Relaxed structures: Fm-3m NaCl(110) on C2/c Ta2O5(100)

5 cells of NaCl(110) on 4 of Ta2O5(100), with [001] along [001]; the film is strained by −0.7% and −1.4% in the plane and +1.1% along its normal. The learned potential PET-MAD placed the film on the substrate, for up to three pairs of terminations. DFT then relaxed up to 6 Å on each side of the interface, with the rest of the substrate held and the rest of the film rigid, and the same atoms of each slab alone.

The interface (50 Cl, 50 Na, 120 O and 48 Ta atoms), relaxed in r2SCAN+rVV10:
268
Lattice="0 5.5109 0 -19.3512 0 0 0 0 51.2" pbc="T T F"
O -14.662 2.388 6.773
O -9.824 2.388 6.773
O -4.986 2.388 6.773
O -0.148 2.388 6.773
O -19.214 5.141 6.775
O -14.376 5.141 6.775
O -9.538 5.141 6.775
O -4.7 5.141 6.775
Ta -15.597 0.892 7.581
Ta -10.759 0.892 7.581
Ta -5.921 0.892 7.581
Ta -1.083 0.892 7.581
O -17.082 2.119 7.588
O -12.244 2.119 7.588
O -7.406 2.119 7.588
O -2.568 2.119 7.588
Ta -18.277 3.646 7.582
Ta -13.44 3.646 7.582
Ta -8.602 3.646 7.582
Ta -3.764 3.646 7.582
O -16.796 4.876 7.587
O -11.958 4.876 7.587
O -7.12 4.876 7.587
O -2.282 4.876 7.587
O -15.009 0.986 9.376
O -10.171 0.986 9.376
O -5.333 0.986 9.376
O -0.495 0.986 9.376
O -18.859 3.737 9.378
O -14.022 3.737 9.378
O -9.184 3.737 9.378
O -4.346 3.737 9.378
O -17.212 0.108 10.716
O -12.374 0.108 10.716
O -7.536 0.108 10.716
O -2.699 0.108 10.716
O -16.652 2.864 10.715
O -11.815 2.864 10.715
O -6.977 2.864 10.715
O -2.139 2.864 10.715
Ta -15.707 1.339 11.11
Ta -10.869 1.339 11.11
Ta -6.031 1.339 11.11
Ta -1.194 1.339 11.11
Ta -18.156 4.095 11.11
Ta -13.318 4.095 11.11
Ta -8.48 4.095 11.11
Ta -3.643 4.095 11.11
O -19.003 2.291 11.924
O -14.166 2.291 11.924
O -9.328 2.291 11.924
O -4.49 2.291 11.924
O -14.861 5.046 11.924
O -10.023 5.046 11.924
O -5.186 5.046 11.924
O -0.348 5.046 11.924
O -16.585 1.221 13.028
O -11.747 1.221 13.028
O -6.909 1.221 13.028
O -2.071 1.221 13.028
O -17.28 3.976 13.028
O -12.442 3.976 13.028
O -7.604 3.976 13.028
O -2.767 3.976 13.028
Ta -18.12 2.188 13.845
Ta -13.282 2.188 13.845
Ta -8.444 2.188 13.845
Ta -3.607 2.188 13.845
Ta -15.745 4.943 13.845
Ta -10.907 4.943 13.845
Ta -6.069 4.943 13.845
Ta -1.231 4.943 13.845
O -19.078 0.659 14.231
O -14.24 0.659 14.231
O -9.402 0.659 14.231
O -4.565 0.659 14.231
O -14.787 3.414 14.231
O -9.949 3.414 14.231
O -5.111 3.414 14.231
O -0.273 3.414 14.231
O -17.392 2.548 15.576
O -12.554 2.548 15.576
O -7.717 2.548 15.576
O -2.879 2.548 15.576
O -16.473 5.304 15.576
O -11.635 5.304 15.576
O -6.797 5.304 15.576
O -1.959 5.304 15.576
O -14.787 1.682 16.921
O -9.949 1.682 16.921
O -5.111 1.682 16.921
O -0.273 1.682 16.921
O -19.078 4.437 16.921
O -14.24 4.437 16.921
O -9.402 4.437 16.921
O -4.565 4.437 16.921
Ta -15.745 0.153 17.307
Ta -10.907 0.153 17.307
Ta -6.069 0.153 17.307
Ta -1.231 0.153 17.307
Ta -18.12 2.908 17.307
Ta -13.282 2.908 17.307
Ta -8.444 2.908 17.307
Ta -3.607 2.908 17.307
O -17.28 1.12 18.124
O -12.442 1.12 18.124
O -7.604 1.12 18.124
O -2.767 1.12 18.124
O -16.585 3.876 18.124
O -11.747 3.876 18.124
O -6.909 3.876 18.124
O -2.071 3.876 18.124
O -14.881 0.042 19.223
O -5.183 0.04 19.23
O -0.354 0.043 19.227
O -10.036 0.053 19.24
O -19.012 2.817 19.23
O -14.176 2.82 19.233
O -9.336 2.803 19.241
O -4.487 2.817 19.229
Ta -18.152 1.012 19.994
Ta -13.321 1.005 20
Ta -3.631 1.008 19.986
Ta -10.877 3.76 20.043
Ta -8.486 1.013 20.065
Ta -15.696 3.779 20.105
Ta -6.023 3.773 20.082
Ta -1.173 3.778 20.109
O -11.831 2.224 20.448
O -6.964 2.237 20.411
O -16.677 2.256 20.441
O -2.149 2.252 20.448
O -17.213 5.003 20.439
O -12.42 4.976 20.417
O -7.529 4.99 20.442
O -2.69 5.001 20.444
O -14.185 1.321 21.678
O -18.968 1.365 21.686
O -4.417 1.361 21.69
O -9.084 1.399 21.807
O -10.262 4.182 21.771
O -15.087 4.093 21.879
O -5.371 4.069 21.86
O -0.514 4.118 21.859
O -12.474 3.102 23.229
Ta -18.299 1.489 23.424
Ta -13.55 1.51 23.422
Ta -3.679 1.508 23.398
O -17.146 3.015 23.43
O -2.585 3.081 23.369
O -16.774 0.323 23.469
O -2.15 0.366 23.508
Ta -10.964 4.238 23.545
O -7.05 0.23 23.565
O -12.011 0.417 23.555
Ta -8.508 1.469 23.647
O -7.414 3.062 23.719
Ta -15.678 4.249 23.71
Ta -5.827 4.223 23.701
Ta -1.081 4.256 23.706
O -9.993 2.71 24.173
O -9.6 5.455 24.215
O -4.526 5.486 24.277
O -14.394 0.014 24.386
O -4.915 2.602 24.373
O -0.172 2.639 24.371
O -14.718 2.673 24.429
O -19.106 5.502 24.375
Na -8.573 4.102 25.669
Na -10.977 1.354 25.882
Na -15.774 1.391 26.025
Na -1.061 1.433 26.181
Cl -8.237 1.475 26.194
Cl -11.718 4.168 26.153
Cl -16.553 4.243 26.269
Cl -1.772 4.256 26.258
Na -5.491 1.517 26.431
Cl -6.043 4.302 26.489
Cl -18.61 1.476 28.243
Na -18.639 4.231 28.229
Cl -3.201 1.495 28.257
Cl -14.664 1.459 28.445
Na -14.738 4.211 28.43
Na -3.291 4.25 28.449
Cl -10.855 1.439 28.627
Na -10.933 4.193 28.724
Cl -6.834 1.521 28.944
Na -6.954 4.278 28.928
Na -1.158 1.48 30.347
Na -16.68 1.47 30.382
Cl -16.71 4.226 30.395
Cl -1.188 4.236 30.363
Na -12.819 1.458 30.503
Cl -12.868 4.214 30.521
Na -8.934 1.477 30.565
Na -4.896 1.493 30.602
Cl -8.977 4.232 30.581
Cl -4.94 4.25 30.606
Cl -18.583 1.475 32.518
Cl -14.713 1.475 32.518
Cl -10.843 1.475 32.518
Cl -6.972 1.475 32.518
Cl -3.102 1.475 32.518
Na -18.583 4.23 32.518
Na -14.713 4.23 32.518
Na -10.843 4.23 32.518
Na -6.972 4.23 32.518
Na -3.102 4.23 32.518
Na -16.648 1.475 34.501
Na -12.778 1.475 34.501
Na -8.908 1.475 34.501
Na -5.037 1.475 34.501
Na -1.167 1.475 34.501
Cl -16.648 4.23 34.501
Cl -12.778 4.23 34.501
Cl -8.908 4.23 34.501
Cl -5.037 4.23 34.501
Cl -1.167 4.23 34.501
Cl -18.583 1.475 36.485
Cl -14.713 1.475 36.485
Cl -10.843 1.475 36.485
Cl -6.972 1.475 36.485
Cl -3.102 1.475 36.485
Na -18.583 4.23 36.485
Na -14.713 4.23 36.485
Na -10.843 4.23 36.485
Na -6.972 4.23 36.485
Na -3.102 4.23 36.485
Na -16.648 1.475 38.469
Na -12.778 1.475 38.469
Na -8.908 1.475 38.469
Na -5.037 1.475 38.469
Na -1.167 1.475 38.469
Cl -16.648 4.23 38.469
Cl -12.778 4.23 38.469
Cl -8.908 4.23 38.469
Cl -5.037 4.23 38.469
Cl -1.167 4.23 38.469
Na -18.587 4.231 40.421
Na -14.716 4.231 40.421
Na -10.846 4.231 40.421
Na -6.976 4.231 40.421
Na -3.106 4.231 40.421
Cl -18.582 1.475 40.47
Cl -14.711 1.475 40.47
Cl -10.841 1.475 40.47
Cl -6.971 1.475 40.47
Cl -3.101 1.475 40.47
Cl -16.65 4.23 42.408
Cl -12.779 4.23 42.408
Cl -8.909 4.23 42.408
Cl -5.039 4.23 42.408
Cl -1.169 4.23 42.408
Na -16.642 1.477 42.504
Na -12.771 1.477 42.504
Na -8.901 1.477 42.504
Na -5.031 1.477 42.504
Na -1.161 1.477 42.504
Na -18.588 4.232 44.247
Na -14.718 4.232 44.247
Na -10.848 4.232 44.247
Na -6.978 4.232 44.247
Na -3.107 4.232 44.247
Cl -18.578 1.474 44.45
Cl -14.708 1.474 44.45
Cl -10.838 1.474 44.45
Cl -6.967 1.474 44.45
Cl -3.097 1.474 44.45

The strained slab of Fm-3m NaCl(110) alone (50 Cl and 50 Na atoms), relaxed in r2SCAN+rVV10:
100
Lattice="0 5.5109 0 -19.3512 0 0 0 0 33.6" pbc="T T F"
Cl -7.032 1.466 6.876
Na -7.042 4.223 7.051
Cl -16.474 4.223 8.813
Cl -9.023 4.226 8.841
Cl -5.074 4.222 8.844
Cl -1.159 4.224 8.78
Na -8.915 1.474 8.899
Na -5.199 1.469 8.89
Na -16.492 1.467 8.998
Na -1.184 1.472 8.975
Na -18.547 4.224 10.691
Na -3.086 4.226 10.746
Cl -18.549 1.47 10.786
Cl -10.844 1.472 10.817
Cl -3.153 1.47 10.781
Na -7.001 4.226 10.814
Cl -14.666 1.469 10.886
Cl -7.014 1.469 10.876
Na -14.784 4.227 10.904
Na -10.775 4.229 10.893
Na -16.634 1.473 12.819
Na -12.761 1.472 12.791
Na -8.943 1.473 12.82
Na -5.048 1.472 12.826
Na -1.178 1.472 12.796
Cl -16.687 4.226 12.822
Cl -12.775 4.227 12.781
Cl -8.893 4.228 12.841
Cl -5.028 4.228 12.795
Cl -1.159 4.226 12.769
Cl -18.586 1.472 14.791
Cl -14.716 1.472 14.791
Cl -10.846 1.472 14.791
Cl -6.976 1.472 14.791
Cl -3.105 1.472 14.791
Na -18.586 4.228 14.791
Na -14.716 4.228 14.791
Na -10.846 4.228 14.791
Na -6.976 4.228 14.791
Na -3.105 4.228 14.791
Na -16.651 1.472 16.775
Na -12.781 1.472 16.775
Na -8.911 1.472 16.775
Na -5.041 1.472 16.775
Na -1.17 1.472 16.775
Cl -16.651 4.228 16.775
Cl -12.781 4.228 16.775
Cl -8.911 4.228 16.775
Cl -5.041 4.228 16.775
Cl -1.17 4.228 16.775
Cl -18.586 1.472 18.759
Cl -14.716 1.472 18.759
Cl -10.846 1.472 18.759
Cl -6.976 1.472 18.759
Cl -3.105 1.472 18.759
Na -18.586 4.228 18.759
Na -14.716 4.228 18.759
Na -10.846 4.228 18.759
Na -6.976 4.228 18.759
Na -3.105 4.228 18.759
Na -16.651 1.472 20.742
Na -12.781 1.472 20.742
Na -8.911 1.472 20.742
Na -5.041 1.472 20.742
Na -1.17 1.472 20.742
Cl -16.651 4.228 20.742
Cl -12.781 4.228 20.742
Cl -8.911 4.228 20.742
Cl -5.041 4.228 20.742
Cl -1.17 4.228 20.742
Cl -18.585 1.472 22.743
Cl -14.715 1.472 22.743
Cl -10.845 1.472 22.743
Cl -6.974 1.472 22.743
Cl -3.104 1.472 22.743
Na -18.59 4.229 22.694
Na -14.72 4.229 22.694
Na -10.849 4.229 22.694
Na -6.979 4.229 22.694
Na -3.109 4.229 22.694
Cl -16.653 4.228 24.682
Cl -12.783 4.228 24.682
Cl -8.912 4.228 24.682
Cl -5.042 4.228 24.682
Cl -1.172 4.228 24.682
Na -16.645 1.474 24.778
Na -12.775 1.474 24.778
Na -8.904 1.474 24.778
Na -5.034 1.474 24.778
Na -1.164 1.474 24.778
Na -18.591 4.23 26.521
Na -14.721 4.23 26.521
Na -10.851 4.23 26.521
Na -6.981 4.23 26.521
Na -3.111 4.23 26.521
Cl -18.581 1.472 26.724
Cl -14.711 1.472 26.724
Cl -10.841 1.472 26.724
Cl -6.971 1.472 26.724
Cl -3.1 1.472 26.724
